Relaxed structures: F-43m TaRuSb(110) on Fm-3m SrO(100)

3 cells of TaRuSb(110) on 6 of SrO(100), with [1-1-2] along [011]; the film is strained by +2.7% and −3.2% in the plane and +0.4% along its normal. The learned potential PET-MAD placed the film on the substrate, for up to three pairs of terminations. DFT then relaxed up to 6 Å on each side of the interface, with the rest of the substrate held and the rest of the film rigid, and the same atoms of each slab alone.

The interface (42 O, 33 Ru, 33 Sb, 42 Sr and 33 Ta atoms), relaxed in r2SCAN+rVV10:
183
Lattice="7.2816 0 0 0 10.9224 0 0 0 53.76" pbc="T T F"
Sr 0 0 6.667
Sr 3.64 0 6.667
O 1.819 1.816 6.738
O 5.46 1.816 6.738
Sr 0 3.641 6.667
Sr 3.64 3.641 6.667
O 1.819 5.457 6.738
O 5.46 5.457 6.738
Sr 0 7.282 6.667
Sr 3.64 7.282 6.667
O 1.819 9.098 6.738
O 5.46 9.098 6.738
O 3.639 0.001 9.219
O 7.28 0.001 9.219
Sr 1.821 1.822 9.217
Sr 5.462 1.822 9.217
O 3.639 3.642 9.219
O 7.28 3.642 9.219
Sr 1.821 5.463 9.217
Sr 5.462 5.463 9.217
O 3.639 7.283 9.219
O 7.28 7.283 9.219
Sr 1.821 9.104 9.217
Sr 5.462 9.104 9.217
Sr 0 0 11.799
Sr 3.641 0 11.799
O 1.82 1.82 11.799
O 5.461 1.82 11.799
Sr 0 3.641 11.799
Sr 3.641 3.641 11.799
O 1.82 5.461 11.799
O 5.461 5.461 11.799
Sr 0 7.282 11.799
Sr 3.641 7.282 11.799
O 1.82 9.102 11.799
O 5.461 9.102 11.799
O 0 0 14.373
O 3.641 0 14.373
Sr 1.82 1.82 14.373
Sr 5.461 1.82 14.373
O 0 3.641 14.373
O 3.641 3.641 14.373
Sr 1.82 5.461 14.373
Sr 5.461 5.461 14.373
O 0 7.282 14.373
O 3.641 7.282 14.373
Sr 1.82 9.102 14.373
Sr 5.461 9.102 14.373
Sr 0 0 16.948
Sr 3.641 0 16.948
O 1.82 1.82 16.948
O 5.461 1.82 16.948
Sr 0 3.641 16.948
Sr 3.641 3.641 16.948
O 1.82 5.461 16.948
O 5.461 5.461 16.948
Sr 0 7.282 16.948
Sr 3.641 7.282 16.948
O 1.82 9.102 16.948
O 5.461 9.102 16.948
Sr 1.82 1.814 19.43
Sr 5.474 9.098 19.436
O 0.046 3.596 19.537
O 3.574 3.583 19.533
Sr 1.827 5.444 19.541
Sr 5.418 5.459 19.511
O 3.684 7.326 19.517
O 7.232 7.312 19.529
Sr 1.829 9.091 19.531
O 0.005 0.003 19.567
O 3.657 0.003 19.552
Sr 5.457 1.825 19.559
O 5.439 1.739 21.943
O 5.391 5.505 21.869
O 1.91 9.184 21.876
O 1.816 5.407 21.961
Sr 7.281 7.168 22.145
Sr 7.143 3.722 22.152
Sr 3.758 10.858 22.2
Sr 3.658 3.676 22.333
Sr 3.526 7.22 22.252
Sr 0.124 10.915 22.287
O 5.706 9.152 22.931
O 1.553 1.957 23.087
Ta 5.822 9.254 24.897
Ta 1.082 2.063 24.984
Ru 5.958 1.119 25.136
Sb 5.712 3.873 25.122
Sb 0.944 7.482 25.172
Sb 3.465 0.073 25.295
Ru 1.045 4.713 25.264
Ru 3.506 8.291 25.319
Ta 3.397 5.666 25.453
Sb 7.105 0.116 27.256
Ta 4.744 1.989 27.296
Ta 7.158 5.631 27.344
Ru 2.27 1.093 27.37
Sb 2.22 3.706 27.382
Ru 4.664 4.755 27.409
Sb 4.745 7.445 27.419
Ru 7.147 8.384 27.405
Ta 2.26 9.262 27.369
Sb 3.465 0.129 29.532
Ru 5.925 1.076 29.494
Ta 1.061 1.974 29.515
Sb 5.89 3.75 29.541
Ru 1.057 4.725 29.532
Sb 1.03 7.403 29.549
Ru 3.484 8.37 29.549
Ta 5.932 9.296 29.521
Ta 3.481 5.643 29.558
Sb 7.101 0.128 31.705
Ru 2.275 1.086 31.707
Ta 4.702 1.992 31.709
Sb 2.247 3.769 31.705
Ru 4.702 4.726 31.707
Ta 7.13 5.633 31.709
Sb 4.674 7.41 31.705
Ru 7.13 8.367 31.707
Ta 2.275 9.274 31.709
Sb 3.461 0.128 33.884
Ru 5.916 1.086 33.886
Ta 1.062 1.992 33.888
Sb 5.888 3.769 33.884
Ru 1.062 4.726 33.886
Ta 3.489 5.633 33.888
Sb 1.033 7.41 33.884
Ru 3.489 8.367 33.886
Ta 5.916 9.274 33.888
Sb 7.101 0.128 36.063
Ru 2.275 1.086 36.065
Ta 4.702 1.992 36.067
Sb 2.247 3.769 36.063
Ru 4.702 4.726 36.065
Ta 7.13 5.633 36.067
Sb 4.674 7.41 36.063
Ru 7.13 8.367 36.065
Ta 2.275 9.274 36.067
Sb 3.461 0.128 38.242
Ru 5.916 1.086 38.243
Ta 1.062 1.992 38.245
Sb 5.888 3.769 38.242
Ru 1.062 4.726 38.243
Ta 3.489 5.633 38.245
Sb 1.033 7.41 38.242
Ru 3.489 8.367 38.243
Ta 5.916 9.274 38.245
Sb 7.101 0.128 40.42
Ru 2.275 1.086 40.422
Ta 4.702 1.992 40.424
Sb 2.247 3.769 40.42
Ru 4.702 4.726 40.422
Ta 7.13 5.633 40.424
Sb 4.674 7.41 40.42
Ru 7.13 8.367 40.422
Ta 2.275 9.274 40.424
Sb 3.459 0.127 42.607
Ru 5.918 1.085 42.579
Ta 1.055 1.995 42.568
Sb 5.886 3.768 42.607
Ru 1.064 4.726 42.579
Ta 3.482 5.636 42.568
Sb 1.032 7.409 42.607
Ru 3.491 8.367 42.579
Ta 5.909 9.277 42.568
Sb 7.111 0.112 44.709
Sb 2.256 3.753 44.709
Sb 4.684 7.394 44.709
Ru 2.241 1.107 44.759
Ta 4.717 1.992 44.825
Ru 4.668 4.747 44.759
Ta 7.144 5.633 44.825
Ru 7.095 8.388 44.759
Ta 2.29 9.273 44.825
Ru 5.936 1.065 46.809
Ta 1.042 1.985 46.806
Ru 1.081 4.706 46.809
Ta 3.469 5.626 46.806
Ru 3.508 8.347 46.809
Ta 5.896 9.267 46.806
Sb 3.357 0.168 47.117
Sb 5.784 3.809 47.117
Sb 0.93 7.45 47.117

The strained slab of F-43m TaRuSb(110) alone (33 Ru, 33 Sb and 33 Ta atoms), relaxed in r2SCAN+rVV10:
99
Lattice="7.2816 0 0 0 10.9224 0 0 0 35.84" pbc="T T F"
Sb 3.259 0.172 6.786
Sb 5.686 3.813 6.786
Sb 0.832 7.454 6.786
Ru 5.874 1.013 7.17
Ta 0.978 1.956 7.2
Ru 1.019 4.654 7.17
Ta 3.405 5.597 7.2
Ru 3.446 8.295 7.17
Ta 5.832 9.238 7.2
Ru 2.251 1.084 9.2
Ta 4.744 1.957 9.153
Ru 4.678 4.725 9.2
Ta 7.171 5.598 9.153
Ru 7.106 8.366 9.2
Ta 2.317 9.239 9.153
Sb 7.116 0.084 9.254
Sb 2.262 3.725 9.254
Sb 4.689 7.366 9.254
Sb 3.457 0.106 11.375
Ru 5.919 1.063 11.395
Ta 1.062 1.974 11.398
Sb 5.885 3.747 11.375
Ru 1.064 4.704 11.395
Ta 3.49 5.614 11.398
Sb 1.03 7.387 11.374
Ru 3.491 8.345 11.395
Ta 5.917 9.255 11.398
Sb 7.101 0.107 13.561
Ru 2.275 1.065 13.562
Ta 4.702 1.971 13.565
Sb 2.246 3.748 13.561
Ru 4.702 4.706 13.562
Ta 7.129 5.612 13.565
Sb 4.674 7.389 13.561
Ru 7.129 8.347 13.562
Ta 2.275 9.253 13.565
Sb 3.46 0.107 15.739
Ru 5.916 1.065 15.741
Ta 1.061 1.971 15.743
Sb 5.887 3.748 15.739
Ru 1.061 4.706 15.741
Ta 3.488 5.612 15.743
Sb 1.033 7.389 15.739
Ru 3.488 8.347 15.741
Ta 5.916 9.253 15.743
Sb 7.101 0.107 17.918
Ru 2.275 1.065 17.92
Ta 4.702 1.971 17.922
Sb 2.246 3.748 17.918
Ru 4.702 4.706 17.92
Ta 7.129 5.612 17.922
Sb 4.674 7.389 17.918
Ru 7.129 8.347 17.92
Ta 2.275 9.253 17.922
Sb 3.46 0.107 20.097
Ru 5.916 1.065 20.098
Ta 1.061 1.971 20.101
Sb 5.887 3.748 20.097
Ru 1.061 4.706 20.098
Ta 3.488 5.612 20.101
Sb 1.033 7.389 20.097
Ru 3.488 8.347 20.098
Ta 5.916 9.253 20.101
Sb 7.101 0.107 22.275
Ru 2.275 1.065 22.277
Ta 4.702 1.971 22.279
Sb 2.246 3.748 22.275
Ru 4.702 4.706 22.277
Ta 7.129 5.612 22.279
Sb 4.674 7.389 22.275
Ru 7.129 8.347 22.277
Ta 2.275 9.253 22.279
Ru 5.918 1.064 24.434
Ta 1.054 1.975 24.423
Ru 1.063 4.705 24.434
Ta 3.481 5.615 24.423
Ru 3.49 8.346 24.434
Ta 5.909 9.256 24.423
Sb 3.458 0.106 24.463
Sb 5.885 3.747 24.463
Sb 1.031 7.388 24.463
Sb 7.11 0.091 26.564
Ru 2.24 1.086 26.614
Sb 2.256 3.732 26.564
Ru 4.668 4.727 26.614
Sb 4.683 7.373 26.564
Ru 7.095 8.367 26.614
Ta 4.717 1.971 26.681
Ta 7.144 5.612 26.681
Ta 2.289 9.252 26.681
Ru 5.935 1.044 28.664
Ta 1.042 1.964 28.661
Ru 1.081 4.685 28.664
Ta 3.469 5.605 28.661
Ru 3.508 8.326 28.664
Ta 5.896 9.246 28.661
Sb 3.357 0.148 28.972
Sb 5.784 3.788 28.972
Sb 0.929 7.429 28.972
